Relaxed structures from a DFT study of these cases:
- butanethiol adsorbed on bare Cu(100)
- the reaction BuSH → SBu* + H* (by S-H scission; BuSH = butanethiol) on bare Cu(100)
- the reaction BuSH → SH* + C4H9* (BuSH = butanethiol) on bare Cu(100)

They can include metastable forms and reference structures, such as a clean host or a free molecule. Learned potentials proposed many of the starting structures, and made any amorphous part.

A slab (Cu64), relaxed in r2SCAN+rVV10 with the first 32 atoms held:
64
Lattice="10.07 0 0 0 10.07 0 0 0 27.5" pbc="T T F"
Cu 1.259 1.259 6
Cu 3.776 1.259 6
Cu 6.294 1.259 6
Cu 8.811 1.259 6
Cu 1.259 3.776 6
Cu 3.776 3.776 6
Cu 6.294 3.776 6
Cu 8.811 3.776 6
Cu 1.259 6.294 6
Cu 3.776 6.294 6
Cu 6.294 6.294 6
Cu 8.811 6.294 6
Cu 1.259 8.811 6
Cu 3.776 8.811 6
Cu 6.294 8.811 6
Cu 8.811 8.811 6
Cu 0 0 7.78
Cu 2.518 0 7.78
Cu 5.035 0 7.78
Cu 7.552 0 7.78
Cu 0 2.518 7.78
Cu 2.518 2.518 7.78
Cu 5.035 2.518 7.78
Cu 7.552 2.518 7.78
Cu 0 5.035 7.78
Cu 2.518 5.035 7.78
Cu 5.035 5.035 7.78
Cu 7.552 5.035 7.78
Cu 0 7.552 7.78
Cu 2.518 7.552 7.78
Cu 5.035 7.552 7.78
Cu 7.552 7.552 7.78
Cu 1.258 1.26 9.576
Cu 3.778 1.258 9.577
Cu 6.294 1.258 9.577
Cu 8.812 1.259 9.578
Cu 1.259 3.777 9.577
Cu 3.776 3.776 9.578
Cu 6.295 3.776 9.578
Cu 8.812 3.776 9.578
Cu 1.258 6.294 9.577
Cu 3.777 6.293 9.578
Cu 6.294 6.294 9.577
Cu 8.812 6.294 9.578
Cu 1.259 8.811 9.577
Cu 3.775 8.81 9.577
Cu 6.293 8.812 9.577
Cu 8.811 8.811 9.578
Cu 0.001 0.001 11.315
Cu 2.517 0 11.313
Cu 7.553 0 11.312
Cu 0.001 2.518 11.313
Cu 2.517 2.516 11.314
Cu 5.035 2.516 11.314
Cu 7.553 2.518 11.314
Cu 0.002 5.036 11.311
Cu 2.519 5.033 11.313
Cu 5.037 5.035 11.315
Cu 7.555 5.036 11.314
Cu 2.516 7.552 11.313
Cu 5.034 7.552 11.313
Cu 7.551 7.554 11.314
Cu 10.068 7.553 11.313
Cu 5.035 10.068 11.314

A slab (C4Cu64H10S), relaxed in r2SCAN+rVV10 with the first 32 atoms held:
79
Lattice="10.07 0 0 0 10.07 0 0 0 27.5" pbc="T T F"
Cu 1.259 1.259 6
Cu 3.776 1.259 6
Cu 6.294 1.259 6
Cu 8.811 1.259 6
Cu 1.259 3.776 6
Cu 3.776 3.776 6
Cu 6.294 3.776 6
Cu 8.811 3.776 6
Cu 1.259 6.294 6
Cu 3.776 6.294 6
Cu 6.294 6.294 6
Cu 8.811 6.294 6
Cu 1.259 8.811 6
Cu 3.776 8.811 6
Cu 6.294 8.811 6
Cu 8.811 8.811 6
Cu 0 0 7.78
Cu 2.518 0 7.78
Cu 5.035 0 7.78
Cu 7.552 0 7.78
Cu 0 2.518 7.78
Cu 2.518 2.518 7.78
Cu 5.035 2.518 7.78
Cu 7.552 2.518 7.78
Cu 0 5.035 7.78
Cu 2.518 5.035 7.78
Cu 5.035 5.035 7.78
Cu 7.552 5.035 7.78
Cu 0 7.552 7.78
Cu 2.518 7.552 7.78
Cu 5.035 7.552 7.78
Cu 7.552 7.552 7.78
Cu 1.262 1.254 9.574
Cu 3.773 1.255 9.573
Cu 6.292 1.259 9.567
Cu 8.816 1.259 9.57
Cu 1.256 3.772 9.569
Cu 3.776 3.775 9.571
Cu 6.309 3.793 9.597
Cu 8.799 3.789 9.591
Cu 1.255 6.298 9.569
Cu 3.776 6.298 9.57
Cu 6.309 6.282 9.597
Cu 8.795 6.28 9.597
Cu 1.26 8.815 9.576
Cu 3.773 8.816 9.575
Cu 6.293 8.81 9.572
Cu 8.814 8.808 9.573
Cu 2.518 0.001 11.319
Cu 5.039 0.001 11.313
Cu 7.553 0.003 11.313
Cu 10.067 0 11.315
Cu 0.006 2.513 11.303
Cu 2.519 2.52 11.311
Cu 5.034 2.51 11.295
Cu 7.555 2.484 11.298
Cu 0.028 5.034 11.301
Cu 2.509 5.036 11.307
Cu 5.004 5.04 11.301
Cu 0.003 7.551 11.308
Cu 2.518 7.551 11.31
Cu 5.033 7.558 11.303
Cu 7.552 7.585 11.312
Cu 7.549 5.037 11.457
H 4.856 5.075 13.514
H 6.348 3.008 13.762
S 7.677 5.018 13.763
H 8.735 4.197 13.922
H 2.363 4.86 13.91
H 3.884 2.867 14.001
C 6.398 3.877 14.426
C 5.061 4.59 14.488
C 3.915 3.632 14.79
C 2.575 4.348 14.857
H 1.759 3.646 15.039
H 5.096 5.4 15.224
H 6.728 3.56 15.417
H 2.564 5.101 15.649
H 4.111 3.103 15.729

A slab (C4Cu64H10S), relaxed in r2SCAN+rVV10 with the first 32 atoms held:
79
Lattice="10.07 0 0 0 10.07 0 0 0 27.5" pbc="T T F"
Cu 1.259 1.259 6
Cu 3.776 1.259 6
Cu 6.294 1.259 6
Cu 8.811 1.259 6
Cu 1.259 3.776 6
Cu 3.776 3.776 6
Cu 6.294 3.776 6
Cu 8.811 3.776 6
Cu 1.259 6.294 6
Cu 3.776 6.294 6
Cu 6.294 6.294 6
Cu 8.811 6.294 6
Cu 1.259 8.811 6
Cu 3.776 8.811 6
Cu 6.294 8.811 6
Cu 8.811 8.811 6
Cu 0 0 7.78
Cu 2.518 0 7.78
Cu 5.035 0 7.78
Cu 7.552 0 7.78
Cu 0 2.518 7.78
Cu 2.518 2.518 7.78
Cu 5.035 2.518 7.78
Cu 7.552 2.518 7.78
Cu 0 5.035 7.78
Cu 2.518 5.035 7.78
Cu 5.035 5.035 7.78
Cu 7.552 5.035 7.78
Cu 0 7.552 7.78
Cu 2.518 7.552 7.78
Cu 5.035 7.552 7.78
Cu 7.552 7.552 7.78
Cu 1.246 1.272 9.591
Cu 3.776 1.254 9.57
Cu 6.296 1.256 9.574
Cu 8.824 1.274 9.595
Cu 1.242 3.762 9.597
Cu 3.776 3.778 9.567
Cu 6.295 3.777 9.572
Cu 8.823 3.762 9.596
Cu 1.261 6.294 9.571
Cu 3.781 6.297 9.574
Cu 6.29 6.297 9.575
Cu 8.808 6.294 9.57
Cu 1.263 8.814 9.569
Cu 3.782 8.808 9.574
Cu 6.29 8.81 9.577
Cu 8.807 8.814 9.568
Cu 5.035 0.003 11.315
Cu 2.549 2.515 11.299
Cu 5.032 2.517 11.314
Cu 7.519 2.518 11.311
Cu 2.525 5.036 11.296
Cu 5.034 5.031 11.313
Cu 7.547 5.037 11.303
Cu 10.065 5.066 11.302
Cu 0 7.561 11.307
Cu 2.517 7.552 11.31
Cu 5.035 7.552 11.319
Cu 7.556 7.553 11.311
Cu 0 10.042 11.3
Cu 2.521 10.066 11.303
Cu 7.553 10.068 11.308
Cu 10.066 2.519 11.457
H 10.04 5.191 13.509
S 10.056 2.376 13.76
H 2.018 3.673 13.778
H 0.786 1.304 13.93
H 0.218 7.681 13.893
H 2.192 6.131 13.995
C 1.141 3.637 14.434
C 0.45 4.986 14.486
C 1.425 6.118 14.782
C 0.732 7.47 14.839
H 1.449 8.276 15.008
H 9.707 4.968 15.219
H 1.444 3.304 15.428
H 10.053 7.502 15.634
H 1.95 5.919 15.723

A slab (C4Cu64H10S), relaxed in r2SCAN+rVV10 with the first 32 atoms held:
79
Lattice="10.07 0 0 0 10.07 0 0 0 27.5" pbc="T T F"
Cu 1.259 1.259 6
Cu 3.776 1.259 6
Cu 6.294 1.259 6
Cu 8.811 1.259 6
Cu 1.259 3.776 6
Cu 3.776 3.776 6
Cu 6.294 3.776 6
Cu 8.811 3.776 6
Cu 1.259 6.294 6
Cu 3.776 6.294 6
Cu 6.294 6.294 6
Cu 8.811 6.294 6
Cu 1.259 8.811 6
Cu 3.776 8.811 6
Cu 6.294 8.811 6
Cu 8.811 8.811 6
Cu 0 0 7.78
Cu 2.518 0 7.78
Cu 5.035 0 7.78
Cu 7.552 0 7.78
Cu 0 2.518 7.78
Cu 2.518 2.518 7.78
Cu 5.035 2.518 7.78
Cu 7.552 2.518 7.78
Cu 0 5.035 7.78
Cu 2.518 5.035 7.78
Cu 5.035 5.035 7.78
Cu 7.552 5.035 7.78
Cu 0 7.552 7.78
Cu 2.518 7.552 7.78
Cu 5.035 7.552 7.78
Cu 7.552 7.552 7.78
Cu 1.264 1.255 9.572
Cu 3.788 1.273 9.597
Cu 6.274 1.271 9.593
Cu 8.814 1.252 9.564
Cu 1.262 3.779 9.572
Cu 3.789 3.761 9.596
Cu 6.277 3.764 9.589
Cu 8.814 3.781 9.568
Cu 1.257 6.296 9.576
Cu 3.773 6.292 9.571
Cu 6.294 6.294 9.571
Cu 8.816 6.299 9.575
Cu 1.256 8.807 9.575
Cu 3.774 8.814 9.574
Cu 6.295 8.812 9.569
Cu 8.814 8.808 9.575
Cu 7.552 -0.001 11.303
Cu 10.067 0.004 11.313
Cu 0.001 2.515 11.308
Cu 2.486 2.521 11.312
Cu 7.585 2.511 11.278
Cu 0.003 5.033 11.312
Cu 2.518 5.035 11.309
Cu 7.554 5.04 11.292
Cu 5.032 5.068 11.306
Cu 2.521 7.549 11.314
Cu 0 7.554 11.317
Cu 5.035 7.552 11.315
Cu 7.549 7.554 11.313
Cu 5.039 10.039 11.308
Cu 2.512 10.065 11.305
Cu 5.042 2.53 11.457
H 7.284 4.029 13.466
S 4.892 2.414 13.745
H 9.526 5.166 13.825
H 7.053 1.507 13.912
H 9.25 2.674 14.034
H 4.63 3.678 14.135
C 6.563 2.289 14.501
C 7.359 3.58 14.471
C 8.833 3.355 14.79
C 9.622 4.655 14.793
H 0.615 4.478 14.964
H 6.921 4.305 15.166
H 6.43 1.92 15.519
H 9.259 5.343 15.56
H 8.935 2.847 15.756

A slab (C4Cu64H10S), relaxed in r2SCAN+rVV10 with the first 32 atoms held:
79
Lattice="10.07 0 0 0 10.07 0 0 0 27.5" pbc="T T F"
Cu 1.259 1.259 6
Cu 3.776 1.259 6
Cu 6.294 1.259 6
Cu 8.811 1.259 6
Cu 1.259 3.776 6
Cu 3.776 3.776 6
Cu 6.294 3.776 6
Cu 8.811 3.776 6
Cu 1.259 6.294 6
Cu 3.776 6.294 6
Cu 6.294 6.294 6
Cu 8.811 6.294 6
Cu 1.259 8.811 6
Cu 3.776 8.811 6
Cu 6.294 8.811 6
Cu 8.811 8.811 6
Cu 0 0 7.78
Cu 2.518 0 7.78
Cu 5.035 0 7.78
Cu 7.552 0 7.78
Cu 0 2.518 7.78
Cu 2.518 2.518 7.78
Cu 5.035 2.518 7.78
Cu 7.552 2.518 7.78
Cu 0 5.035 7.78
Cu 2.518 5.035 7.78
Cu 5.035 5.035 7.78
Cu 7.552 5.035 7.78
Cu 0 7.552 7.78
Cu 2.518 7.552 7.78
Cu 5.035 7.552 7.78
Cu 7.552 7.552 7.78
Cu 1.257 1.261 9.576
Cu 3.774 1.257 9.57
Cu 6.296 1.256 9.574
Cu 8.814 1.262 9.576
Cu 1.255 3.772 9.575
Cu 3.776 3.776 9.571
Cu 6.298 3.777 9.571
Cu 8.813 3.773 9.576
Cu 1.256 6.29 9.568
Cu 3.792 6.306 9.588
Cu 6.282 6.309 9.595
Cu 8.809 6.291 9.572
Cu 1.256 8.818 9.565
Cu 3.795 8.798 9.594
Cu 6.281 8.797 9.597
Cu 8.806 8.815 9.572
Cu 2.517 0 11.305
Cu 5.03 0.031 11.309
Cu 7.556 0.004 11.306
Cu 0 2.516 11.317
Cu 2.521 2.516 11.313
Cu 5.035 2.518 11.315
Cu 7.549 2.52 11.314
Cu 2.518 5.03 11.292
Cu 5.039 5.002 11.304
Cu 7.554 5.034 11.307
Cu 10.068 5.038 11.313
Cu 7.583 7.549 11.311
Cu 2.484 7.56 11.281
Cu 10.068 7.556 11.308
Cu 0.002 10.066 11.314
Cu 5.026 7.541 11.455
H 2.77 6.081 13.429
S 5.218 7.619 13.74
H 0.51 4.979 13.788
H 3.079 8.56 13.984
H 5.474 6.342 14.096
H 0.851 7.435 14.168
C 2.743 6.472 14.461
C 3.564 7.744 14.53
C 0.478 5.41 14.798
C 1.287 6.697 14.854
H 9.5 5.583 15.046
H 3.197 5.699 15.092
H 0.874 4.657 15.485
H 3.724 8.068 15.561
H 1.234 7.134 15.857

A slab (C4Cu64H10S), relaxed in r2SCAN+rVV10 with the first 32 atoms held:
79
Lattice="10.07 0 0 0 10.07 0 0 0 27.5" pbc="T T F"
Cu 1.259 1.259 6
Cu 3.776 1.259 6
Cu 6.294 1.259 6
Cu 8.811 1.259 6
Cu 1.259 3.776 6
Cu 3.776 3.776 6
Cu 6.294 3.776 6
Cu 8.811 3.776 6
Cu 1.259 6.294 6
Cu 3.776 6.294 6
Cu 6.294 6.294 6
Cu 8.811 6.294 6
Cu 1.259 8.811 6
Cu 3.776 8.811 6
Cu 6.294 8.811 6
Cu 8.811 8.811 6
Cu 0 0 7.78
Cu 2.518 0 7.78
Cu 5.035 0 7.78
Cu 7.552 0 7.78
Cu 0 2.518 7.78
Cu 2.518 2.518 7.78
Cu 5.035 2.518 7.78
Cu 7.552 2.518 7.78
Cu 0 5.035 7.78
Cu 2.518 5.035 7.78
Cu 5.035 5.035 7.78
Cu 7.552 5.035 7.78
Cu 0 7.552 7.78
Cu 2.518 7.552 7.78
Cu 5.035 7.552 7.78
Cu 7.552 7.552 7.78
Cu 1.256 1.254 9.573
Cu 3.774 1.257 9.566
Cu 6.297 1.258 9.57
Cu 8.813 1.253 9.573
Cu 1.26 3.774 9.571
Cu 3.793 3.793 9.597
Cu 6.283 3.789 9.593
Cu 8.807 3.774 9.574
Cu 1.26 6.297 9.571
Cu 3.792 6.282 9.593
Cu 6.28 6.28 9.595
Cu 8.808 6.297 9.572
Cu 1.255 8.815 9.574
Cu 3.775 8.811 9.57
Cu 6.296 8.81 9.571
Cu 8.812 8.814 9.575
Cu 0 0 11.318
Cu 2.522 0.001 11.314
Cu 5.034 0.001 11.313
Cu 0.001 2.518 11.307
Cu 2.517 2.51 11.297
Cu 5.031 2.485 11.299
Cu 7.555 2.51 11.303
Cu 2.492 5.039 11.299
Cu 7.584 5.038 11.311
Cu 10.067 5.036 11.309
Cu -0.001 7.551 11.31
Cu 2.516 7.56 11.301
Cu 5.034 7.584 11.307
Cu 7.552 7.554 11.308
Cu 7.548 10.068 11.315
Cu 5.033 5.045 11.453
H 2.488 5.112 13.426
S 5.368 4.923 13.72
H 10.057 5.001 13.789
H 3.95 3.066 13.925
H 1.455 2.982 14.093
H 5.031 6.144 14.186
C 2.654 4.719 14.449
C 3.985 3.999 14.498
C 1.484 3.813 14.81
C 0.158 4.559 14.78
H 9.388 3.895 14.988
H 2.678 5.6 15.101
H 4.285 3.765 15.521
H 0.142 5.375 15.507
H 1.647 3.368 15.798

A slab (C4Cu64H10S), relaxed in r2SCAN+rVV10 with the first 32 atoms held:
79
Lattice="10.07 0 0 0 10.07 0 0 0 27.5" pbc="T T F"
Cu 1.259 1.259 6
Cu 3.776 1.259 6
Cu 6.294 1.259 6
Cu 8.811 1.259 6
Cu 1.259 3.776 6
Cu 3.776 3.776 6
Cu 6.294 3.776 6
Cu 8.811 3.776 6
Cu 1.259 6.294 6
Cu 3.776 6.294 6
Cu 6.294 6.294 6
Cu 8.811 6.294 6
Cu 1.259 8.811 6
Cu 3.776 8.811 6
Cu 6.294 8.811 6
Cu 8.811 8.811 6
Cu 0 0 7.78
Cu 2.518 0 7.78
Cu 5.035 0 7.78
Cu 7.552 0 7.78
Cu 0 2.518 7.78
Cu 2.518 2.518 7.78
Cu 5.035 2.518 7.78
Cu 7.552 2.518 7.78
Cu 0 5.035 7.78
Cu 2.518 5.035 7.78
Cu 5.035 5.035 7.78
Cu 7.552 5.035 7.78
Cu 0 7.552 7.78
Cu 2.518 7.552 7.78
Cu 5.035 7.552 7.78
Cu 7.552 7.552 7.78
Cu 1.26 1.257 9.57
Cu 3.793 1.275 9.596
Cu 6.284 1.271 9.592
Cu 8.807 1.257 9.574
Cu 1.26 3.78 9.572
Cu 3.791 3.764 9.594
Cu 6.28 3.762 9.595
Cu 8.807 3.781 9.572
Cu 1.255 6.298 9.575
Cu 3.774 6.293 9.571
Cu 6.296 6.292 9.572
Cu 8.812 6.297 9.576
Cu 1.256 8.807 9.573
Cu 3.773 8.809 9.566
Cu 6.297 8.81 9.57
Cu 8.814 8.806 9.573
Cu 0.001 0.001 11.309
Cu 2.491 2.52 11.302
Cu 7.585 2.522 11.312
Cu 10.068 2.519 11.308
Cu 2.515 5.043 11.302
Cu 7.551 5.038 11.309
Cu 10.068 5.033 11.312
Cu 5.033 5.064 11.308
Cu 0 7.554 11.318
Cu 2.522 7.555 11.314
Cu 5.035 7.551 11.313
Cu 7.549 7.551 11.315
Cu 5.031 10.035 11.297
Cu 2.517 10.064 11.296
Cu 7.556 10.064 11.303
Cu 5.031 2.524 11.451
H 2.504 2.574 13.446
S 5.387 2.393 13.713
H 10.069 2.441 13.832
H 3.982 0.529 13.934
H 1.487 0.431 14.09
H 5.059 3.613 14.187
C 4.014 1.464 14.504
C 2.676 2.172 14.464
C 1.516 1.251 14.82
C 0.183 1.985 14.814
H 9.421 1.31 15.02
H 2.695 3.046 15.127
H 4.323 1.235 15.526
H 0.167 2.789 15.555
H 1.69 0.791 15.799

A slab (C4Cu64H10S), relaxed in r2SCAN+rVV10 with the first 32 atoms held:
79
Lattice="10.07 0 0 0 10.07 0 0 0 27.5" pbc="T T F"
Cu 1.259 1.259 6
Cu 3.776 1.259 6
Cu 6.294 1.259 6
Cu 8.811 1.259 6
Cu 1.259 3.776 6
Cu 3.776 3.776 6
Cu 6.294 3.776 6
Cu 8.811 3.776 6
Cu 1.259 6.294 6
Cu 3.776 6.294 6
Cu 6.294 6.294 6
Cu 8.811 6.294 6
Cu 1.259 8.811 6
Cu 3.776 8.811 6
Cu 6.294 8.811 6
Cu 8.811 8.811 6
Cu 0 0 7.78
Cu 2.518 0 7.78
Cu 5.035 0 7.78
Cu 7.552 0 7.78
Cu 0 2.518 7.78
Cu 2.518 2.518 7.78
Cu 5.035 2.518 7.78
Cu 7.552 2.518 7.78
Cu 0 5.035 7.78
Cu 2.518 5.035 7.78
Cu 5.035 5.035 7.78
Cu 7.552 5.035 7.78
Cu 0 7.552 7.78
Cu 2.518 7.552 7.78
Cu 5.035 7.552 7.78
Cu 7.552 7.552 7.78
Cu 6.299 3.777 9.549
Cu 6.294 8.812 9.511
Cu 1.258 1.251 9.558
Cu 3.804 1.258 9.605
Cu 6.296 1.272 9.58
Cu 8.783 1.26 9.608
Cu 1.257 3.775 9.564
Cu 3.789 3.777 9.578
Cu 8.794 3.777 9.589
Cu 1.258 6.302 9.558
Cu 3.805 6.295 9.605
Cu 6.296 6.278 9.585
Cu 8.782 6.293 9.609
Cu 1.257 8.812 9.585
Cu 3.769 8.813 9.559
Cu 8.818 8.811 9.56
Cu 2.525 0.004 11.311
Cu 10.061 0.003 11.311
Cu 0.023 2.516 11.302
Cu 2.496 2.515 11.299
Cu 0.023 5.036 11.303
Cu 2.494 5.037 11.294
Cu 10.061 7.549 11.311
Cu 2.524 7.552 11.307
Cu 5.047 7.589 11.34
Cu 7.539 7.589 11.345
Cu 5.046 10.037 11.344
Cu 7.538 10.034 11.344
Cu 4.988 2.463 11.377
Cu 7.604 2.457 11.398
Cu 4.987 5.089 11.384
Cu 7.609 5.096 11.406
H 6.288 8.808 11.99
S 6.272 3.768 12.738
H 3.764 4.998 13.633
H 1.81 3.54 14.18
H 4.144 2.565 14.261
C 5.979 3.634 14.562
C 3.623 4.621 14.658
H 1.531 5.2 14.703
H 6.606 2.805 14.89
C 4.509 3.402 14.871
C 2.149 4.316 14.874
H 6.353 4.562 14.998
H 3.949 5.431 15.321
H 4.435 3.075 15.916
H 1.961 3.96 15.891

A slab (C4Cu64H10S), relaxed in r2SCAN+rVV10 with the first 32 atoms held:
79
Lattice="10.07 0 0 0 10.07 0 0 0 27.5" pbc="T T F"
Cu 1.259 1.259 6
Cu 3.776 1.259 6
Cu 6.294 1.259 6
Cu 8.811 1.259 6
Cu 1.259 3.776 6
Cu 3.776 3.776 6
Cu 6.294 3.776 6
Cu 8.811 3.776 6
Cu 1.259 6.294 6
Cu 3.776 6.294 6
Cu 6.294 6.294 6
Cu 8.811 6.294 6
Cu 1.259 8.811 6
Cu 3.776 8.811 6
Cu 6.294 8.811 6
Cu 8.811 8.811 6
Cu 0 0 7.78
Cu 2.518 0 7.78
Cu 5.035 0 7.78
Cu 7.552 0 7.78
Cu 0 2.518 7.78
Cu 2.518 2.518 7.78
Cu 5.035 2.518 7.78
Cu 7.552 2.518 7.78
Cu 0 5.035 7.78
Cu 2.518 5.035 7.78
Cu 5.035 5.035 7.78
Cu 7.552 5.035 7.78
Cu 0 7.552 7.78
Cu 2.518 7.552 7.78
Cu 5.035 7.552 7.78
Cu 7.552 7.552 7.78
Cu 8.811 1.261 9.548
Cu 1.249 1.266 9.574
Cu 3.777 1.258 9.555
Cu 6.304 1.261 9.576
Cu 1.222 3.785 9.612
Cu 3.774 3.784 9.552
Cu 6.324 3.778 9.606
Cu 8.812 3.762 9.589
Cu 1.245 6.273 9.583
Cu 3.775 6.294 9.576
Cu 6.305 6.27 9.582
Cu 8.813 6.289 9.561
Cu 1.251 8.824 9.581
Cu 3.779 8.806 9.559
Cu 6.303 8.824 9.58
Cu 8.813 8.825 9.583
Cu 2.543 0.004 11.294
Cu 5.014 0.002 11.298
Cu 2.546 2.523 11.294
Cu 5.005 2.521 11.294
Cu 2.507 5.031 11.305
Cu 5.033 5.03 11.302
Cu 0.016 7.561 11.286
Cu 2.525 7.555 11.296
Cu 5.04 7.552 11.303
Cu 7.535 7.556 11.282
Cu 0.071 2.54 11.371
Cu 7.481 2.525 11.364
Cu 7.583 5.059 11.406
Cu 10.017 5.072 11.437
Cu 0.06 10.029 11.377
Cu 7.499 10.016 11.384
S 8.82 1.271 12.767
C 8.775 5.017 13.177
H 0.095 7.463 13.274
H 7.972 4.282 13.364
H 9.674 4.463 13.502
H 7.754 6.875 13.657
H 8.84 1.268 14.129
C 8.564 6.245 14.061
C 9.795 7.109 14.263
H 0.547 6.505 14.662
H 8.704 8.908 14.729
H 8.21 5.92 15.05
C 9.532 8.322 15.137
H 0.339 8.97 15.199
H 9.258 8.022 16.152
